Relaxed structures: Ba3P2O2S6

In Ba3P2O2S6, every S atom was replaced by Se or Te. Each began in the structure of Ba3P2O2S6, and the atoms and the lattice relaxed within its symmetry.

Ba3P2O2S6 (P-3m1), relaxed in PBEsol (VASP):
{"group": "P-3m1", "cell": {"a": 6.752, "c": 7.754}, "sites": [["Ba", "1a", 0, 0, 0], ["Ba", "2d", "1/3", "2/3", 0.3392], ["O", "2d", "1/3", "2/3", 0.0048], ["P", "2d", "1/3", "2/3", 0.8077], ["S", "6i", 0.1735, 0.3469, 0.6986]]}

Ba3P2O2Se6 (P-3m1), relaxed in PBEsol (VASP):
{"group": "P-3m1", "cell": {"a": 7.124, "c": 7.909}, "sites": [["Ba", "1a", 0, 0, 0], ["Ba", "2d", "1/3", "2/3", 0.3372], ["O", "2d", "1/3", "2/3", 0.0098], ["P", "2d", "1/3", "2/3", 0.8168], ["Se", "6i", 0.171, 0.3421, 0.6964]]}

Ba3P2O2Te6 (P-3m1), unstable to distortion according to a learned potential, relaxed in PBEsol (VASP):
{"group": "P-3m1", "cell": {"a": 7.739, "c": 8.189}, "sites": [["Ba", "1a", 0, 0, 0], ["Ba", "2d", "1/3", "2/3", 0.3339], ["O", "2d", "1/3", "2/3", 0.0209], ["P", "2d", "1/3", "2/3", 0.8343], ["Te", "6i", 0.1698, 0.3395, 0.6953]]}

Ba3P2O2Se6 (P-3m1), held on the lattice of Ba3P2O2S6, relaxed in r2SCAN (VASP):
{"group": "P-3m1", "cell": {"a": 6.877, "c": 7.829}, "sites": [["Ba", "1a", 0, 0, 0], ["Ba", "2d", "1/3", "2/3", 0.338], ["O", "2d", "1/3", "2/3", 0.008], ["P", "2d", "1/3", "2/3", 0.8148], ["Se", "6i", 0.1682, 0.3364, 0.6938]]}

Ba3P2O2Se6 (P-3m1), held on the lattice of Ba3P2O2S6, relaxed in PBEsol (VASP):
{"group": "P-3m1", "cell": {"a": 6.752, "c": 7.754}, "sites": [["Ba", "1a", 0, 0, 0], ["Ba", "2d", "1/3", "2/3", 0.34], ["O", "2d", "1/3", "2/3", 0.0106], ["P", "2d", "1/3", "2/3", 0.8139], ["Se", "6i", 0.1653, 0.3305, 0.6891]]}
